Relaxed structures: P-62m Pd2Ge(10-10) on P-62m Pd2Si(10-10)

1 cell of Pd2Ge(10-10) on 1 of Pd2Si(10-10), with [0001] along [0001]; the film is strained by +0.2% and −3.0% in the plane and +2.0% along its normal. The learned potential PET-MAD placed the film on the substrate, for up to three pairs of terminations. DFT then relaxed up to 6 Å on each side of the interface, with the rest of the substrate held and the rest of the film rigid, and the same atoms of each slab alone.

The interface (6 Ge, 30 Pd and 9 Si atoms), relaxed in r2SCAN+rVV10:
45
Lattice="3.4917 0 0 0 6.4656 0 0 0 40.32" pbc="T T F"
Pd 1.746 1.715 6.862
Si 0.001 3.35 6.924
Pd 0.002 5.903 7.187
Pd 1.746 4.128 8.363
Si 1.748 0.089 8.697
Pd 3.491 2.016 9.111
Pd 0 5.158 10.292
Si 1.749 3.237 10.612
Pd 1.746 0.843 10.968
Si 0 0 12.458
Pd 0 2.544 12.458
Pd 1.746 4.753 12.458
Pd 1.746 0.856 13.941
Si 1.746 3.233 14.324
Pd 0 5.194 14.661
Pd 0 1.961 15.854
Si 1.746 0 16.191
Pd 1.746 4.089 16.574
Si 0 3.23 18.044
Pd 0 5.781 18.034
Pd 1.746 1.528 18.052
Pd 1.746 4.102 19.513
Si 1.75 6.444 19.877
Pd 0 1.971 20.253
Pd 0 5.046 21.547
Si 1.746 3.246 21.753
Pd 1.746 0.752 22.084
Pd 0.001 2.544 23.245
Ge 0.001 0.029 23.711
Pd 1.747 4.625 23.921
Pd 1.747 1.347 25.251
Ge 0.002 3.27 25.593
Pd 0.001 5.646 26.012
Pd 0.001 1.774 27.549
Ge 1.747 0.048 27.556
Pd 1.747 3.978 27.583
Pd 0.001 5.693 29.141
Ge 0.001 3.284 29.518
Pd 1.746 1.402 29.836
Pd 1.746 4.528 31.103
Ge 0 6.453 31.478
Pd 0 2.433 31.864
Pd 1.746 0.626 33.114
Pd 3.491 4.857 33.41
Ge 1.747 3.14 33.479

The strained slab of P-62m Pd2Ge(10-10) alone (6 Ge and 12 Pd atoms), relaxed in r2SCAN+rVV10:
18
Lattice="3.4917 0 0 0 6.4656 0 0 0 24" pbc="T T F"
Pd 0.004 2.385 6.918
Ge 0.005 6.426 7.272
Pd 1.751 4.576 7.628
Pd 1.75 1.217 8.832
Ge 0.011 3.204 9.15
Pd 0.004 5.588 9.652
Pd 0.003 1.749 11.139
Ge 1.749 0.012 11.164
Pd 1.749 3.927 11.215
Pd 0.003 5.659 12.748
Ge 0.003 3.25 13.125
Pd 1.748 1.368 13.443
Pd 1.748 4.494 14.71
Ge 0.002 6.419 15.085
Pd 0.002 2.398 15.472
Pd 1.748 0.592 16.721
Pd 0.001 4.823 17.017
Ge 1.749 3.106 17.087

The interface (6 Ge, 30 Pd and 9 Si atoms), relaxed in r2SCAN+rVV10:
45
Lattice="3.4917 0 0 0 6.4656 0 0 0 40.32" pbc="T T F"
Pd 3.489 4.78 6.791
Si 1.745 3.169 7.051
Pd 1.743 0.768 7.265
Si 3.489 6.455 8.733
Pd 3.49 2.493 8.753
Pd 1.744 4.771 8.92
Pd 1.744 0.859 10.268
Si 1.753 3.208 10.692
Pd 3.491 5.247 11.059
Pd 0 1.961 12.183
Si 1.746 0 12.52
Pd 1.746 4.089 12.903
Pd 1.746 1.52 14.386
Si 0 3.233 14.386
Pd 0 5.777 14.386
Pd 1.746 4.089 15.869
Si 1.746 0 16.253
Pd 0 1.961 16.59
Pd 3.49 5.31 17.696
Si 1.753 3.227 18.079
Pd 1.744 0.904 18.537
Pd 1.744 4.763 19.84
Si 3.49 0.016 19.999
Pd 3.489 2.518 20.112
Pd 1.743 0.75 21.614
Si 1.743 3.222 21.817
Pd 3.489 4.919 21.948
Pd 3.489 2.354 23.27
Ge 3.483 6.457 23.811
Pd 1.742 4.431 24.139
Pd 1.741 1.287 25.346
Ge 3.487 3.199 25.667
Pd 3.487 5.598 26.112
Pd 3.487 1.726 27.649
Pd 1.741 3.927 27.677
Ge 1.741 6.464 27.655
Pd 3.487 5.645 29.241
Ge 3.487 3.236 29.618
Pd 1.74 1.354 29.936
Pd 1.74 4.48 31.203
Ge 3.486 6.404 31.578
Pd 3.486 2.384 31.965
Pd 1.74 0.577 33.214
Pd 3.485 4.809 33.51
Ge 1.741 3.091 33.58

The interface (6 Ge, 30 Pd and 9 Si atoms), relaxed in r2SCAN+rVV10:
45
Lattice="3.4917 0 0 0 6.4656 0 0 0 40.32" pbc="T T F"
Pd 1.746 1.715 6.808
Si 0.001 3.35 6.87
Pd 0.002 5.903 7.133
Pd 1.746 4.128 8.309
Si 1.748 0.089 8.644
Pd 3.491 2.016 9.057
Pd 0 5.158 10.238
Si 1.749 3.237 10.558
Pd 1.746 0.843 10.914
Si 0 0 12.404
Pd 0 2.544 12.404
Pd 1.746 4.753 12.404
Pd 1.746 0.856 13.887
Si 1.746 3.233 14.27
Pd 0 5.194 14.607
Pd 0 1.961 15.8
Si 1.746 0 16.137
Pd 1.746 4.089 16.52
Pd 1.746 1.527 17.994
Si 0 3.234 17.983
Pd 0 5.786 17.991
Pd 1.746 4.087 19.454
Si 1.748 0.002 19.85
Pd 0 1.978 20.188
Pd 0 5.264 21.313
Si 1.75 3.248 21.689
Pd 1.746 0.917 22.088
Pd 1.747 4.747 23.493
Pd 0.001 2.541 23.641
Ge 0.001 0.048 23.673
Pd 1.747 0.751 25.432
Ge 1.747 3.208 25.513
Pd 0.001 4.955 25.69
Pd 0.001 2.373 27.109
Ge 0.002 0.007 27.563
Pd 1.747 4.484 27.939
Pd 1.747 1.27 29.1
Ge 0.002 3.239 29.467
Pd 0 5.619 29.891
Pd 3.491 1.719 31.351
Ge 1.746 6.448 31.5
Pd 1.745 3.955 31.55
Pd 0 5.719 33.094
Ge 3.49 3.288 33.375
Pd 1.743 1.571 33.54

The strained slab of P-62m Pd2Ge(10-10) alone (6 Ge and 12 Pd atoms), relaxed in r2SCAN+rVV10:
18
Lattice="3.4917 0 0 0 6.4656 0 0 0 24" pbc="T T F"
Pd 1.748 4.856 6.987
Ge 0.002 0.106 7.104
Pd 0.002 2.522 7.414
Pd 1.748 0.749 8.946
Ge 1.748 3.259 8.994
Pd 0.003 5.002 9.174
Pd 0.003 2.396 10.6
Ge 0.003 0.024 11.062
Pd 1.749 4.497 11.424
Pd 1.749 1.285 12.588
Ge 0.004 3.254 12.955
Pd 0.002 5.634 13.378
Pd 0.001 1.734 14.838
Pd 1.747 3.971 15.038
Ge 1.748 6.463 14.988
Pd 0.002 5.734 16.582
Ge 0 3.304 16.862
Pd 1.745 1.587 17.027
